Relaxed point defects in InTe (I4/mcm)

Each is one defect in a periodic cell, named by the atoms that it adds and removes. Nearby atoms may have rearranged, and its site needn't be the most stable one. Unless it was free, the lattice is the bulk crystal's, which may come from another functional.

One In vacancy (In23Te24, charge +1), relaxed in r2SCAN+rVV10:
47
Lattice="-8.4637 8.4637 0 8.4637 8.4637 0 4.2319 4.2319 -10.7378" pbc="T T T"
Te 5.751 9.903 -10.7
Te 10.003 10.996 -10.673
Te 1.537 11.069 -10.66
Te 6.914 14.1 -10.656
Te -1.546 14.174 -10.671
Te 2.695 6.769 -10.623
Te 2.704 15.307 -10.57
In 0.042 8.226 -9.428
In 4.113 12.546 -9.411
In -0.012 16.782 -8.998
In 4.29 8.309 -8.878
In -0.063 12.584 -8.873
In 8.477 12.555 -8.874
In 4.281 16.93 -8.866
Te 1.522 5.724 -7.129
Te 2.686 9.89 -7.127
Te 1.519 14.179 -7.142
Te 5.808 15.336 -7.066
Te 2.692 18.404 -7.075
Te 5.82 6.838 -7.028
Te 6.971 11.02 -7.012
Te -1.542 11.054 -7.01
In 4.303 12.581 -5.967
In -4.253 12.6 -5.863
In -0.013 8.418 -5.838
In 0.065 4.168 -5.287
In 4.198 8.379 -5.304
In 0.029 12.648 -5.297
In 4.202 16.845 -5.284
In 8.393 8.428 -5.042
Te 1.538 2.588 -3.476
Te -1.543 5.693 -3.523
Te 2.704 6.818 -3.462
Te 5.769 9.934 -3.55
Te -2.697 9.983 -3.545
Te 1.563 11.081 -3.503
Te -1.514 14.183 -3.489
Te 2.69 15.331 -3.435
In -0.003 8.358 -2.325
In 4.168 12.661 -2.336
In -4.253 12.669 -2.133
In -0.072 4.113 -1.708
In 4.285 8.37 -1.707
In -4.187 8.455 -1.708
In -0.015 12.575 -1.708
In 0.022 16.761 -1.148
Te 1.591 14.139 -0.014

One In vacancy (In23Te24, charge -1), relaxed in r2SCAN+rVV10:
47
Lattice="-8.4637 8.4637 0 8.4637 8.4637 0 4.2319 4.2319 -10.7378" pbc="T T T"
Te 2.749 6.833 -10.693
Te 2.76 15.351 -10.682
In 0.097 8.29 -9.025
In 4.31 8.419 -8.966
In -0.074 12.648 -8.989
In 8.47 12.663 -8.955
In 0.063 16.821 -8.962
In 4.291 17.013 -8.973
In 4.214 12.766 -8.806
Te 1.487 14.268 -7.267
Te 1.505 5.847 -7.233
Te 2.65 9.922 -7.229
Te 5.826 15.472 -7.171
Te 2.645 18.46 -7.223
Te 5.83 6.94 -7.142
Te -1.522 11.09 -7.134
Te 6.991 11.092 -7.127
In -4.216 12.604 -5.801
In 4.248 12.601 -5.481
In 0.014 4.3 -5.394
In 4.185 8.412 -5.399
In 0.02 12.725 -5.406
In 4.141 16.902 -5.408
In -0.108 8.554 -5.245
In 8.373 8.536 -4.83
Te -2.749 10.071 -3.701
Te 5.694 10.084 -3.67
Te 1.585 2.809 -3.586
Te -1.628 5.738 -3.603
Te 1.608 11.219 -3.618
Te -1.601 14.16 -3.614
Te 2.723 6.896 -3.513
Te 2.768 15.307 -3.533
In 0.074 8.395 -1.89
In -0.083 4.211 -1.797
In 4.169 4.366 -1.79
In -4.16 8.507 -1.826
In 4.286 8.496 -1.791
In -0.029 12.662 -1.826
In 4.259 12.783 -1.613
In 0.086 16.849 -1.48
Te 1.503 5.808 -0.075
Te 1.525 14.299 -0.114
Te -2.624 6.983 -0.007
Te 5.848 6.979 -0.009
Te 2.641 9.945 -0.014
Te -5.823 9.955 -0.05

One In vacancy (In23Te24, charge -3), relaxed in r2SCAN+rVV10:
47
Lattice="-8.4637 8.4637 0 8.4637 8.4637 0 4.2319 4.2319 -10.7378" pbc="T T T"
Te 5.664 10.164 -10.73
Te 1.619 11.266 -10.721
Te -1.624 14.12 -10.735
Te 2.756 15.288 -10.663
In 0.571 8.377 -9.052
In 7.891 8.487 -9.149
In 8.409 12.651 -8.984
In 4.203 12.277 -8.901
In -0.042 12.654 -8.902
In 4.252 16.915 -8.918
In 4.237 4.71 -8.842
Te 1.426 5.791 -7.185
Te 6.001 6.949 -7.156
Te 2.496 9.947 -7.183
Te 1.488 14.305 -7.178
Te -1.46 11.048 -7.055
Te 7.001 11.087 -7.078
Te 5.877 15.474 -7.114
Te 2.618 18.366 -7.12
In -4.176 12.549 -5.692
In 4.261 8.48 -5.635
In 4.174 12.803 -5.639
In 4.231 16.906 -5.351
In 0.002 4.223 -5.267
In 0.031 12.732 -5.345
In -0.176 16.64 -5.305
In 0.211 8.694 -5.231
Te 5.671 10.085 -3.767
Te 2.881 6.872 -3.667
Te -2.762 10.14 -3.639
Te -1.591 5.677 -3.475
Te 1.654 11.296 -3.546
Te -1.643 14.109 -3.548
Te 2.783 15.328 -3.495
Te 1.611 2.812 -3.442
In 8.377 8.672 -2.089
In 0.286 8.188 -2.033
In 4.315 8.537 -1.855
In -4.164 8.543 -1.809
In -0.042 12.656 -1.731
In -0.054 4.197 -1.568
In 4.206 4.494 -1.548
In 4.066 12.732 -1.411
Te -1.539 2.414 -0.051
Te 2.597 9.894 -0.065
Te 5.83 6.991 -0.027
Te 1.443 14.317 -0.01

One In vacancy (In23Te24, charge -2, atomic moments summing to 0.6 μB), relaxed in r2SCAN+rVV10:
47
Lattice="-8.4637 8.4637 0 8.4637 8.4637 0 4.2319 4.2319 -10.7378" pbc="T T T"
Te 5.734 10.097 -10.678
Te 1.57 11.207 -10.724
Te 2.712 15.342 -10.628
In 0.621 8.329 -8.955
In 7.918 8.416 -9.026
In 4.149 12.341 -9
In 8.387 12.638 -8.978
In 4.182 4.739 -8.94
In -0.07 12.642 -8.923
In 4.265 16.931 -8.905
Te 1.503 5.725 -7.199
Te 5.899 6.861 -7.163
Te 2.581 10.029 -7.22
Te 1.499 14.27 -7.211
Te -1.514 11.091 -7.058
Te 6.932 11.136 -7.076
Te 5.818 15.404 -7.109
Te 2.666 18.435 -7.122
In 4.249 8.488 -5.644
In -4.145 12.55 -5.519
In 4.189 12.725 -5.531
In 0.145 8.724 -5.372
In -0.213 16.675 -5.367
In 4.212 16.896 -5.357
In 0.011 4.218 -5.277
In 0.042 12.737 -5.348
Te 5.742 10.038 -3.771
Te 2.825 6.927 -3.667
Te -2.697 10.08 -3.654
Te 1.575 2.769 -3.452
Te -1.518 5.749 -3.494
Te 1.595 11.221 -3.541
Te -1.606 14.145 -3.539
Te 2.732 15.373 -3.481
In 8.428 8.606 -1.96
In 0.361 8.155 -1.896
In 4.329 8.541 -1.861
In -4.144 8.548 -1.805
In -0.053 12.639 -1.724
In -0.024 4.228 -1.578
In 4.126 4.551 -1.643
In 4.08 12.773 -1.584
Te -1.586 2.499 -0.071
Te 2.656 9.946 -0.059
Te 5.792 6.956 -0.024
Te -5.81 9.957 -0.012
Te 1.488 14.277 -0.022

One Te vacancy (In24Te23, charge -2), relaxed in r2SCAN+rVV10:
47
Lattice="-8.4637 8.4637 0 8.4637 8.4637 0 4.2319 4.2319 -10.7378" pbc="T T T"
Te 1.717 11.226 -10.715
Te 10.069 11.277 -10.713
Te 2.737 15.363 -10.73
In 8.378 8.454 -9.318
In 4.877 9.082 -9.154
In 0.521 8.297 -9.045
In 4.3 17 -8.991
In 4.125 4.738 -8.852
In -0.057 12.55 -8.95
In 8.341 12.588 -8.93
In 4.126 12.71 -8.258
Te 2.525 9.851 -7.183
Te 1.333 14.279 -7.187
Te 5.786 15.438 -7.176
Te 2.512 18.297 -7.225
Te 1.326 5.763 -7.133
Te 5.864 6.929 -7.131
Te -1.513 10.953 -7.127
Te 6.929 10.983 -7.096
In 3.945 3.962 -5.749
In 4.125 8.333 -5.48
In -0.098 12.611 -5.368
In 4.08 16.821 -5.409
In -0.013 8.429 -5.313
In 8.339 12.573 -5.221
In -0.245 16.653 -5.19
In 4.194 12.762 -5.077
Te -2.806 9.997 -3.681
Te 5.603 9.998 -3.701
Te 1.66 2.714 -3.601
Te -1.78 5.664 -3.608
Te 2.69 6.808 -3.559
Te 1.565 11.185 -3.58
Te -1.686 14.106 -3.563
Te 2.689 15.26 -3.521
In 8.403 8.974 -1.951
In -4.113 12.617 -1.961
In 0.023 8.586 -1.945
In -4.17 8.366 -1.816
In 4.203 8.431 -1.8
In 0.03 12.74 -1.779
In 0.575 4.928 -1.66
In 4.658 12.593 -1.415
Te -5.785 9.863 -0.051
Te 1.501 14.342 -0.06
Te -1.175 2.8 -0.036
Te 2.52 9.806 -0.012

One Te vacancy (In24Te23, charge -1, atomic moments summing to 0.6 μB), relaxed in r2SCAN+rVV10:
47
Lattice="-8.4637 8.4637 0 8.4637 8.4637 0 4.2319 4.2319 -10.7378" pbc="T T T"
Te 1.671 11.203 -10.702
Te 9.993 11.171 -10.735
Te 2.746 15.38 -10.719
In 4.831 8.921 -9.159
In 0.024 16.806 -9.116
In 3.999 4.753 -8.968
In 0.487 8.222 -8.975
In -0.111 12.57 -8.969
In 4.35 17.043 -9.001
In 8.325 12.572 -8.949
In 4.027 12.826 -8.364
Te 1.391 5.69 -7.151
Te 2.613 9.864 -7.248
Te -1.572 10.996 -7.152
Te 1.358 14.266 -7.204
Te 5.765 15.421 -7.201
Te 2.577 18.354 -7.229
Te 5.805 6.842 -7.102
Te 6.88 10.991 -7.13
In -4.451 12.395 -5.564
In 4.106 8.322 -5.466
In -0.096 12.597 -5.384
In 4.065 16.799 -5.415
In -0.107 8.475 -5.331
In 8.332 12.566 -5.261
In 8.177 8.337 -5.246
In 4.202 12.626 -5.1
Te -1.756 5.726 -3.678
Te -2.722 9.952 -3.727
Te 5.677 9.974 -3.713
Te 1.512 11.102 -3.594
Te -1.605 14.152 -3.586
Te 1.537 2.752 -3.486
Te 2.647 6.87 -3.51
Te 2.672 15.306 -3.489
In -4.028 12.637 -1.986
In 8.499 8.797 -1.86
In -4.121 8.398 -1.825
In 4.238 8.459 -1.802
In 0.052 12.73 -1.8
In 0.105 8.56 -1.714
In 0.456 4.973 -1.633
In 4.622 12.741 -1.545
Te -5.722 9.954 -0.08
Te 1.587 14.318 -0.099
Te -1.315 2.813 -0.034
Te 2.642 9.942 -0.023

One interstitial In atom (In25Te24, charge +1), relaxed in r2SCAN+rVV10:
49
Lattice="-8.4637 8.4637 0 8.4637 8.4637 0 4.2319 4.2319 -10.7378" pbc="T T T"
Te 5.702 18.521 -10.601
Te 5.775 9.978 -10.507
Te 1.468 11.154 -10.467
Te 9.974 11.167 -10.483
Te -1.603 14.246 -10.533
Te 6.89 14.253 -10.489
Te 2.629 6.938 -10.441
Te 2.615 15.423 -10.403
In 4.19 12.687 -9.782
In 4.085 4.291 -9.121
In -0.03 16.88 -9.048
In 4.241 8.474 -8.69
In -0.148 12.693 -8.71
In 8.413 12.666 -8.7
In 4.239 17.001 -8.708
In -0.003 8.426 -8.372
Te 1.528 5.79 -6.977
Te 1.436 14.276 -6.985
Te 2.626 18.507 -6.962
Te 5.718 6.918 -6.869
Te 2.599 9.975 -6.923
Te -1.627 11.16 -6.86
Te 5.748 15.443 -6.891
Te 6.913 11.147 -6.847
In 4.171 12.711 -6.777
In 8.352 8.456 -5.509
In -4.236 12.671 -5.485
In -0.159 8.514 -5.236
In 0.017 4.285 -5.117
In 4.122 8.428 -5.111
In -4.361 8.515 -5.142
In -0.044 12.745 -5.139
In 4.16 12.699 -3.786
Te -2.737 10.045 -3.406
Te 5.759 9.99 -3.418
Te -1.623 14.25 -3.362
Te 1.503 2.726 -3.309
Te -1.573 5.808 -3.332
Te 1.448 11.155 -3.328
Te 2.608 15.458 -3.306
Te 2.633 6.92 -3.228
In 0.005 8.475 -2.109
In 4.119 4.255 -1.922
In 8.443 8.469 -1.922
In -4.222 8.516 -1.56
In -0.146 12.703 -1.555
In -0.072 4.221 -1.525
In 4.261 8.506 -1.54
In 4.112 12.727 -0.756

One interstitial In atom (In25Te24, charge +3), relaxed in r2SCAN+rVV10:
49
Lattice="-8.4637 8.4637 0 8.4637 8.4637 0 4.2319 4.2319 -10.7378" pbc="T T T"
Te 2.821 6.931 -10.708
In 0.047 8.34 -9.243
In 0.079 12.586 -9.058
In 4.332 16.497 -9.063
In 4.306 8.825 -9.03
In 8.418 12.598 -9.038
In 0.072 16.674 -8.97
In 4.387 12.686 -8.525
In 3.77 5.445 -8.354
In -3.74 11.372 -8.41
Te 1.469 14.29 -7.304
Te 2.685 18.147 -7.314
Te 1.218 5.948 -7.189
Te 5.805 7.12 -7.247
Te 2.526 9.945 -7.213
Te -1.22 10.852 -7.182
Te 7.04 10.936 -7.231
Te 5.974 15.329 -7.161
In 4.095 8.481 -5.405
In 8.423 12.518 -5.39
In 4.132 12.559 -5.374
In -0.021 12.808 -5.423
In 4.285 16.744 -5.414
In -4.282 12.607 -5.098
In 8.401 8.477 -4.839
In -0.049 8.491 -4.717
Te -2.778 10.05 -3.726
Te 5.692 10.089 -3.722
Te -1.719 14.182 -3.674
Te 1.688 2.668 -3.649
Te -1.605 5.589 -3.621
Te 2.78 6.795 -3.586
Te 1.569 11.276 -3.649
Te 2.749 15.246 -3.582
In 0.14 4.217 -1.886
In -4.215 8.452 -1.866
In 4.295 8.469 -1.868
In -0.167 12.66 -1.884
In 4.24 12.762 -1.778
In 0.006 8.409 -1.582
In 0.06 16.983 -1.6
In 4.296 4.361 -1.391
Te 1.599 5.924 -0.207
Te -2.564 6.927 -0.136
Te 5.925 7.027 -0.067
Te 2.627 9.898 -0.089
Te -1.548 10.94 -0.117
Te 1.485 14.152 -0.055
Te -5.84 9.853 -0.037

One interstitial In atom (In25Te24, charge -1), loosely relaxed in r2SCAN+rVV10:
49
Lattice="-8.4637 8.4637 0 8.4637 8.4637 0 4.2319 4.2319 -10.7378" pbc="T T T"
Te 2.66 7.002 -10.679
Te 10.118 11.211 -10.707
In -0.107 8.632 -9.137
In 4.449 16.574 -9.105
In 4.298 8.667 -9.001
In -0.048 12.652 -9.011
In 8.428 12.7 -8.989
In 4.054 5.131 -8.777
In 4.086 12.605 -8.761
In 0.253 16.967 -8.793
In -3.928 10.824 -8.375
Te 1.493 14.34 -7.354
Te 1.484 5.843 -7.213
Te 5.834 7.052 -7.198
Te 2.58 9.981 -7.227
Te 6.997 11.071 -7.18
Te -1.255 11.034 -7.005
Te 6.047 15.275 -7.049
Te 2.118 18.311 -6.826
In 4.16 16.785 -5.555
In 4.522 12.708 -5.53
In 0.129 4.136 -5.374
In 4.153 8.496 -5.412
In 0.234 12.821 -5.319
In -0.174 8.33 -5.13
In -4.165 12.709 -5.117
In 0.146 16.983 -4.714
Te -2.8 10.01 -3.799
Te -1.619 5.68 -3.718
Te 5.714 10.095 -3.678
Te 2.782 6.842 -3.596
Te -1.628 14.157 -3.644
Te 2.808 15.241 -3.616
Te 1.693 11.164 -3.539
Te 1.636 2.775 -3.428
In -4.196 8.467 -1.889
In 0.02 8.548 -1.913
In -0.125 12.558 -1.866
In -0.09 4.278 -1.804
In 4.327 8.428 -1.843
In 4.128 12.52 -1.756
In 0.015 16.772 -1.629
In 4.115 4.122 -1.166
Te 1.583 14.311 -0.475
Te 1.494 5.947 -0.145
Te -5.911 9.858 -0.076
Te 2.643 9.906 -0.116
Te -1.542 10.865 -0.128
Te -2.617 6.982 -0.048

One interstitial In atom (In25Te24, charge +2, atomic moments summing to 0.6 μB), loosely relaxed in r2SCAN+rVV10:
49
Lattice="-8.4637 8.4637 0 8.4637 8.4637 0 4.2319 4.2319 -10.7378" pbc="T T T"
In 0.024 8.413 -9.129
In 4.311 8.767 -9.096
In 0.061 12.603 -9.074
In 4.31 16.487 -9.09
In 8.41 12.646 -9.049
In 0.062 16.838 -8.827
In 3.775 5.405 -8.375
In -3.698 11.32 -8.405
In 4.371 12.576 -8.397
Te 5.825 7.111 -7.258
Te 2.555 9.934 -7.269
Te 7.051 10.915 -7.27
Te 1.449 14.304 -7.326
Te 2.661 18.158 -7.322
Te 1.237 5.938 -7.19
Te -1.161 10.83 -7.167
Te 5.971 15.338 -7.172
In 4.133 8.499 -5.439
In 8.413 12.527 -5.412
In 0.004 12.794 -5.418
In 4.269 16.755 -5.44
In 4.132 12.627 -5.246
In 4.109 4.238 -5.068
In 0 8.402 -4.699
In 0.013 16.899 -4.745
Te -2.795 10.06 -3.775
Te 1.681 2.696 -3.661
Te -1.66 5.646 -3.7
Te 5.704 10.097 -3.729
Te 1.6 11.238 -3.673
Te -1.723 14.165 -3.684
Te 2.77 6.83 -3.628
Te 2.755 15.219 -3.611
In 0.076 4.25 -1.925
In -4.22 8.465 -1.918
In 4.279 8.481 -1.885
In -0.148 12.62 -1.918
In -0.034 8.514 -1.568
In 4.422 12.698 -1.624
In 0.058 16.919 -1.557
In -4.196 12.667 -1.227
Te 1.558 5.956 -0.25
Te -2.567 6.962 -0.172
Te 5.889 7.039 -0.076
Te -5.848 9.852 -0.076
Te 2.62 9.921 -0.118
Te -1.562 10.9 -0.142
Te 1.438 14.187 -0.119
Te -1.393 2.659 -0.02

In in place of one Te atom (In25Te23, charge +1), relaxed in r2SCAN+rVV10:
48
Lattice="-8.4637 8.4637 0 8.4637 8.4637 0 4.2319 4.2319 -10.7378" pbc="T T T"
Te 6.426 13.009 -10.684
In 0.247 8.517 -9.077
In 0.001 12.637 -8.985
In 0.198 16.819 -8.976
In 4.319 17.068 -9.021
In 4.525 8.817 -8.931
In 8.562 12.445 -8.86
In 4.274 4.577 -8.755
In 4.134 12.795 -8.108
Te 2.529 18.384 -7.29
Te 1.364 5.879 -7.237
Te 2.506 9.936 -7.201
Te -1.526 11.04 -7.223
Te 1.324 14.347 -7.162
Te 5.793 15.486 -7.21
Te 5.822 6.992 -7.12
Te 6.983 10.96 -7.023
In 3.906 4.267 -5.503
In -0.223 8.477 -5.466
In 4.048 8.39 -5.436
In -0.185 12.667 -5.371
In 8.405 12.689 -5.361
In 4.038 16.859 -5.445
In 8.111 8.401 -5.087
In 4.005 12.63 -4.949
Te 1.666 2.694 -3.715
Te 5.573 10.036 -3.663
Te -2.82 10.06 -3.742
Te -1.65 5.721 -3.593
Te 2.653 6.762 -3.642
Te 1.507 11.198 -3.608
Te -1.755 14.165 -3.551
Te 2.705 15.32 -3.507
In -0.151 8.572 -2.263
In 0.382 4.523 -1.908
In 4.26 8.299 -1.865
In -4.14 8.445 -1.834
In 8.585 8.734 -1.808
In -4.048 12.581 -1.805
In 0.002 12.795 -1.816
In 4.64 12.786 -1.495
Te -1.176 2.887 -0.071
Te -5.719 10.002 -0.06
Te 1.552 14.36 -0.115
In 2.2 5.72 0.001
Te -2.5 7.009 -0.01
Te 6.054 7.109 -0.037
Te -1.564 11.232 -0.005

In in place of one Te atom (In25Te23, charge -3), loosely relaxed in r2SCAN+rVV10:
48
Lattice="-8.4637 8.4637 0 8.4637 8.4637 0 4.2319 4.2319 -10.7378" pbc="T T T"
Te 2.861 6.823 -10.693
Te 1.608 11.284 -10.679
Te -1.615 14.184 -10.697
Te 10.216 11.29 -10.641
Te 2.832 15.24 -10.581
In 0.204 8.391 -9.767
In 4.34 12.548 -9.619
In 4.437 8.762 -9.063
In -0.117 12.603 -8.874
In 8.366 12.619 -8.937
In 4.297 17.005 -8.904
In 8.128 8.438 -8.679
In 4.028 4.542 -8.497
Te 1.372 14.311 -7.183
Te 1.386 5.766 -7.078
Te 5.788 6.962 -7.06
Te 2.455 9.807 -7.137
Te 6.944 11.028 -7.065
Te 5.862 15.447 -7.133
Te 2.595 18.332 -7.099
Te -1.539 11.056 -7
In 4.089 12.661 -6.518
In -0.073 8.403 -5.671
In 4.099 8.438 -5.366
In -0.026 12.725 -5.298
In 4.191 16.817 -5.325
In -4.384 12.45 -5.179
In 8.447 12.569 -5.246
In -0.211 16.67 -4.823
Te 5.705 10.063 -3.694
Te -1.667 5.701 -3.621
Te -2.752 10.068 -3.641
Te 1.668 11.259 -3.556
Te 1.587 2.632 -3.506
Te -1.735 14.028 -3.464
Te 2.831 6.832 -3.397
Te 2.729 15.326 -3.424
In 0.092 8.267 -2.467
In 4.302 12.712 -2.286
In -4.189 8.561 -1.758
In 0.229 4.506 -1.652
In 4.401 8.516 -1.735
In 0.006 12.609 -1.724
In 8.557 8.652 -1.607
In 4.317 4.499 -1.103
In 1.881 6.226 -0.037
Te 2.76 10.059 -0.015
Te 1.469 14.342 -0.045

In in place of one Te atom (In25Te23, charge -2, atomic moments summing to 0.5 μB), relaxed in r2SCAN+rVV10:
48
Lattice="-8.4637 8.4637 0 8.4637 8.4637 0 4.2319 4.2319 -10.7378" pbc="T T T"
Te 2.795 6.835 -10.721
Te 1.624 11.255 -10.735
Te 10.203 11.298 -10.685
Te -1.604 14.173 -10.705
Te 2.77 15.282 -10.64
In 0.102 8.462 -9.78
In 4.372 12.637 -9.707
In 4.448 8.641 -9.069
In 8.385 12.648 -8.958
In -0.061 12.591 -8.919
In 4.265 16.995 -8.94
In 8.166 8.507 -8.484
In 4.146 4.369 -8.174
Te 2.474 9.792 -7.191
Te 1.353 14.333 -7.205
Te 5.861 15.458 -7.178
Te 1.396 5.783 -7.123
Te 5.821 6.946 -7.055
Te -1.504 11.036 -7.064
Te 6.935 11.057 -7.103
Te 2.574 18.339 -7.146
In 4.054 12.704 -6.56
In 0.008 8.417 -5.749
In 4.133 8.46 -5.396
In 4.201 16.844 -5.37
In 8.45 12.597 -5.288
In -0.037 12.715 -5.338
In 4.067 4.083 -4.953
In -0.019 16.747 -4.514
Te -1.72 5.664 -3.654
Te 5.698 10.069 -3.692
Te -2.775 10.054 -3.643
Te 1.629 11.23 -3.584
Te 1.602 2.679 -3.532
Te 2.811 6.835 -3.461
Te -1.686 14.071 -3.505
Te 2.784 15.276 -3.499
In 0.024 8.263 -2.593
In 4.331 12.621 -2.246
In -4.232 8.515 -1.782
In 4.35 8.497 -1.765
In 0.011 12.623 -1.762
In 0.157 4.501 -1.683
In 8.481 8.702 -1.383
In 4.352 4.409 -0.877
Te 1.458 14.334 -0.056
In 1.858 6.162 -0.043
Te 2.725 10.053 -0.034

Te in place of one In atom (In23Te25, charge +1, atomic moments summing to 1.2 μB), loosely relaxed in r2SCAN+rVV10:
48
Lattice="-8.4637 8.4637 0 8.4637 8.4637 0 4.2319 4.2319 -10.7378" pbc="T T T"
Te 9.967 11.136 -10.663
Te 1.549 11.168 -10.717
Te -1.55 14.279 -10.712
Te 2.661 15.446 -10.617
In 0.207 8.421 -9.451
In 4.145 12.785 -9.44
In -0.039 12.67 -8.93
In 8.378 12.709 -8.923
In 4.299 17.023 -8.921
In 4.04 4.617 -8.783
Te 4.687 8.7 -8.756
In 0.188 16.882 -8.34
Te 1.496 5.841 -7.195
Te 2.695 10.033 -7.172
Te -1.579 11.161 -7.093
Te 1.595 14.143 -7.148
Te 5.756 15.37 -7.127
Te 2.719 18.534 -7.143
Te 6.94 11.158 -7.045
Te 5.727 6.538 -6.862
In -0.143 8.442 -5.945
In 4.3 12.615 -5.754
In 0.08 4.249 -5.317
In 4.083 8.321 -5.35
In 0.002 12.672 -5.321
In 4.161 16.871 -5.342
In -4.171 12.589 -5.06
In 8.293 8.412 -4.97
Te 5.717 9.935 -3.693
Te -1.564 5.788 -3.603
Te -2.695 9.975 -3.599
Te 1.522 11.053 -3.558
Te 1.507 2.652 -3.503
Te -1.547 14.181 -3.509
Te 2.637 15.386 -3.494
Te 2.611 6.881 -3.423
In 4.192 12.647 -2.375
In -0.09 8.474 -2.231
In -0.127 4.184 -1.758
In -4.241 8.487 -1.759
In 4.28 8.477 -1.759
In 0.032 12.642 -1.743
In 4.186 4.227 -1.463
In 0.08 16.849 -1.337
Te 1.49 5.954 -0.236
Te -1.668 2.555 -0.109
Te 2.693 10.039 -0.012
Te 1.647 14.203 -0.04

Te in place of one In atom (In23Te25, charge +3), relaxed in r2SCAN+rVV10:
48
Lattice="-8.4637 8.4637 0 8.4637 8.4637 0 4.2319 4.2319 -10.7378" pbc="T T T"
Te 9.997 11.136 -10.684
Te -1.622 14.24 -10.711
Te 2.647 15.36 -10.683
In -0.071 8.447 -9.552
In 4.06 12.706 -9.458
In -0.034 12.676 -8.96
In 4.226 16.935 -8.959
Te 4.288 8.403 -8.927
In 8.389 12.701 -8.938
In 0.098 16.881 -8.368
In 4.152 4.185 -8.319
Te 1.539 5.849 -7.259
Te 2.802 10.104 -7.15
Te 1.592 14.211 -7.233
Te 5.829 15.422 -7.165
Te 2.669 18.456 -7.156
Te -1.514 11.141 -7.104
Te 6.993 11.116 -7.058
Te 5.91 6.882 -6.959
In -0.016 8.498 -5.948
In 4.5 12.776 -5.92
In 0.154 4.267 -5.377
In 0.076 12.724 -5.372
In 4.229 16.905 -5.364
In 4.217 8.456 -5.299
In -4.005 12.674 -4.923
In 8.488 8.616 -4.778
Te -1.565 5.788 -3.678
Te -2.694 10.019 -3.603
Te 5.768 10.05 -3.563
Te 1.564 11.097 -3.588
Te -1.548 14.224 -3.611
Te 1.598 2.727 -3.523
Te 2.728 6.856 -3.48
Te 2.662 15.395 -3.545
In -0.003 8.408 -2.389
In 4.123 12.692 -2.402
In -0.119 4.22 -1.85
In -4.265 8.518 -1.783
In 4.286 8.475 -1.752
In -0.051 12.608 -1.802
In 4.095 4.233 -1.224
In 0.024 16.837 -1.195
Te 1.441 5.938 -0.189
Te -1.661 2.649 -0.088
Te 1.552 14.184 -0.072
Te -2.716 6.92 -0.023
Te 2.632 9.978 -0.012

Te in place of one In atom (In23Te25, charge -1), loosely relaxed in r2SCAN+rVV10:
48
Lattice="-8.4637 8.4637 0 8.4637 8.4637 0 4.2319 4.2319 -10.7378" pbc="T T T"
Te 5.834 10.071 -10.691
Te 1.537 11.106 -10.669
Te 2.68 15.383 -10.658
Te 10.045 11.204 -10.455
Te 3.871 3.92 -9.341
In 4.04 12.64 -9.156
In -0.157 8.381 -9.136
In 4.283 8.419 -8.965
In -0.117 12.594 -8.939
In 4.257 17.012 -8.934
In 8.222 12.731 -8.832
In -0.026 16.815 -8.807
Te 1.333 5.889 -7.154
Te 2.689 9.949 -7.201
Te 1.459 14.175 -7.21
Te 5.775 6.901 -7.132
Te -1.664 11.12 -7.12
Te 5.737 15.39 -7.124
Te 2.484 18.245 -7.058
Te 6.885 11.073 -7.02
In 3.9 4.195 -6.195
In 4.151 12.654 -5.653
In -0.133 8.524 -5.568
In 4.206 8.435 -5.364
In -0.05 12.636 -5.378
In -0.068 4.271 -5.326
In 4.182 16.87 -5.322
In 0.144 16.912 -4.552
Te -2.672 10.026 -3.661
Te 5.808 10.084 -3.719
Te 1.675 2.885 -3.579
Te -1.511 5.951 -3.593
Te 1.577 11.086 -3.642
Te -1.499 14.179 -3.535
Te 2.841 6.977 -3.368
Te 2.786 15.311 -3.437
In -4.1 12.658 -2.053
In 4.346 12.758 -2.078
In 0.21 8.506 -1.948
In 0.052 4.428 -1.82
In -4.077 8.484 -1.775
In 0.03 12.561 -1.801
In 4.461 8.63 -1.735
In 8.705 8.871 -1.446
Te -1.55 2.843 -0.134
Te -5.659 10.063 -0.054
Te 1.749 13.999 -0.119
Te 2.705 10.038 -0.037

Te in place of one In atom (In23Te25, charge -3), relaxed in r2SCAN+rVV10:
48
Lattice="-8.4637 8.4637 0 8.4637 8.4637 0 4.2319 4.2319 -10.7378" pbc="T T T"
Te 2.709 15.24 -10.67
Te 5.279 8.864 -9.199
In 8.423 12.684 -9.069
In 0.39 8.415 -8.988
In -0.002 12.599 -8.989
In 4.256 16.891 -8.983
In 4.165 11.779 -8.669
In 4.333 4.341 -8.471
In 8.276 8.44 -8.425
Te 1.548 5.857 -7.418
Te 1.57 14.199 -7.289
Te 5.941 15.497 -7.207
Te 2.683 18.418 -7.218
Te -1.483 11.088 -7.11
Te 7.142 11.15 -7.053
Te 6.008 6.713 -6.997
Te 2.189 9.926 -7.024
In 4.212 8.468 -5.746
In 4.447 12.951 -5.655
In 0.179 4.408 -5.4
In -4.174 8.497 -5.446
In 0.066 12.767 -5.409
In -4.058 12.792 -5.192
In 0.169 8.712 -5.005
In 0.109 17.006 -4.681
Te 5.594 10.082 -3.866
Te 2.8 6.859 -3.843
Te -1.685 5.718 -3.73
Te 2.778 15.298 -3.709
Te 1.643 2.842 -3.575
Te -2.881 10.17 -3.585
Te -1.64 14.144 -3.618
Te 1.576 11.29 -3.546
In 4.212 8.485 -2.005
In -0.229 4.139 -1.864
In -4.345 8.456 -1.86
In -0.347 8.576 -1.911
In -0.147 12.644 -1.775
In 8.177 8.542 -1.536
In 4.072 12.525 -1.416
In 4.077 4.133 -0.887
Te 1.368 6.185 -0.773
Te -1.621 2.461 -0.167
Te 5.77 6.972 -0.156
Te 2.585 9.872 -0.151
Te -2.629 6.971 -0.126
Te 1.411 14.297 -0.091
Te -5.935 9.827 -0.012
